Relaxed point defects in Sc3Zn3N5 (P63/mmc)

Each is one defect in a periodic cell, named by the atoms that it adds and removes. Nearby atoms may have rearranged, and its site needn't be the most stable one. Unless it was free, the lattice is the bulk crystal's, which may come from another functional.

One N vacancy (N69Sc42Zn42, net moment 1 μB), relaxed in r2SCAN:
153
Lattice="-8.1366 -2.8186 0 6.5093 -5.6372 0 0 0 27.2907" pbc="T T T"
Sc 1.627 -2.819 0
N -1.627 -6.577 1.271
N 1.631 -6.579 1.283
N -6.505 -3.761 1.282
N -3.254 -3.754 1.283
N 0 -3.753 1.282
N 3.25 -3.761 1.282
N -1.631 -0.941 1.283
Sc 0.006 -7.521 2.555
Sc -4.884 -4.693 2.58
Sc -1.626 -4.69 2.555
Sc 1.632 -4.698 2.58
Sc 4.875 -4.7 2.555
Sc -3.255 -1.879 2.589
Sc -0.003 -1.883 2.58
N -3.249 -5.636 3.794
N -0.002 -5.642 3.794
N 3.249 -5.634 3.84
N 6.505 -5.633 3.794
N -4.882 -2.825 3.84
N -1.622 -2.815 3.84
N 1.627 -2.819 3.845
Zn -1.627 -6.577 4.695
Zn 1.601 -6.584 4.779
Zn -3.236 -3.777 4.779
Zn 0.004 -3.789 4.781
Zn -6.538 -3.746 4.781
Zn 3.28 -3.739 4.781
Zn -1.62 -0.914 4.779
Zn -1.645 -8.098 6.823
N 1.503 -6.624 6.823
Zn -2.936 -5.801 6.823
Zn -0.301 -5.832 6.823
Zn 3.144 -5.618 6.823
N -0.003 -3.887 6.823
N -3.152 -3.842 6.823
N -6.619 -3.691 6.823
N 3.368 -3.697 6.823
Zn -4.843 -2.924 6.823
Zn 1.627 -2.819 6.823
Zn -1.555 -2.732 6.823
N -1.606 -0.808 6.823
Zn 1.601 -6.584 8.866
Zn -3.236 -3.777 8.866
Zn 0.004 -3.789 8.865
Zn -6.538 -3.746 8.865
Zn 3.28 -3.739 8.865
Zn -1.62 -0.914 8.866
Zn -1.627 -6.577 8.95
N 3.249 -5.634 9.805
N -4.882 -2.825 9.805
N -1.622 -2.815 9.805
N 1.627 -2.819 9.801
N -3.249 -5.636 9.851
N -0.002 -5.642 9.851
N 6.505 -5.633 9.851
Sc 0.006 -7.521 11.09
Sc -4.884 -4.693 11.065
Sc -1.626 -4.69 11.09
Sc 1.632 -4.698 11.065
Sc 4.875 -4.7 11.09
Sc -3.255 -1.879 11.056
Sc -0.003 -1.883 11.065
N -1.627 -6.577 12.374
N 1.631 -6.579 12.363
N -6.505 -3.761 12.364
N -3.254 -3.754 12.363
N 0 -3.753 12.364
N 3.25 -3.761 12.364
N -1.631 -0.941 12.363
Sc 3.251 -5.64 13.648
Sc -4.878 -2.82 13.648
Sc -1.628 -2.814 13.648
Sc 1.627 -2.819 13.645
Sc -3.255 -5.637 13.653
Sc 0.001 -5.637 13.653
Sc 0 -0.001 13.653
N 0 -7.517 14.934
N -4.88 -4.698 14.934
N -1.627 -4.697 14.934
N 1.626 -4.699 14.934
N 4.882 -4.698 14.934
N -3.255 -1.879 14.935
N 0 -1.878 14.934
Sc -1.627 -6.577 16.227
Sc 1.627 -6.578 16.226
Sc -6.509 -3.758 16.225
Sc -3.254 -3.758 16.226
Sc 0 -3.758 16.225
Sc 3.254 -3.759 16.225
Sc -1.628 -0.939 16.226
N -3.255 -5.637 17.475
N 0 -5.637 17.475
N 3.254 -5.637 17.475
N -4.882 -2.819 17.475
N -1.627 -2.818 17.475
N 1.627 -2.819 17.474
N 0 0 17.475
Zn 0 -7.517 18.418
Zn -4.882 -4.698 18.418
Zn -1.627 -4.697 18.418
Zn 1.627 -4.698 18.418
Zn 4.882 -4.698 18.418
Zn -3.255 -1.879 18.418
Zn 0 -1.879 18.418
N 0 -7.516 20.468
Zn -3.255 -5.637 20.468
Zn 0 -5.637 20.468
Zn 3.254 -5.637 20.468
N -4.882 -4.698 20.468
N -1.627 -4.698 20.468
N 1.627 -4.698 20.468
N 4.882 -4.698 20.468
Zn -4.882 -2.819 20.468
Zn -1.627 -2.818 20.468
Zn 1.627 -2.819 20.468
N -3.255 -1.879 20.468
N 0 -1.879 20.468
Zn 0 0 20.468
Zn 0 -7.517 22.518
Zn -4.882 -4.698 22.518
Zn -1.627 -4.697 22.518
Zn 1.627 -4.698 22.518
Zn 4.882 -4.698 22.518
Zn -3.255 -1.879 22.518
Zn 0 -1.879 22.518
N -3.255 -5.637 23.461
N 0 -5.637 23.461
N 3.254 -5.637 23.461
N -4.882 -2.819 23.461
N -1.627 -2.818 23.461
N 1.627 -2.819 23.462
N 0 0 23.461
Sc -1.627 -6.577 24.709
Sc 1.627 -6.578 24.71
Sc -6.509 -3.758 24.711
Sc -3.254 -3.758 24.71
Sc 0 -3.758 24.711
Sc 3.254 -3.759 24.711
Sc -1.628 -0.939 24.71
N 0 -7.517 26.002
N -4.88 -4.698 26.002
N -1.627 -4.697 26.002
N 1.626 -4.699 26.002
N 4.882 -4.698 26.002
N -3.255 -1.879 26.001
N 0 -1.878 26.002
Sc -3.255 -5.637 27.283
Sc 0.001 -5.637 27.283
Sc 3.251 -5.64 27.288
Sc -4.878 -2.82 27.288
Sc -1.628 -2.814 27.288
Sc 0 -0.001 27.283
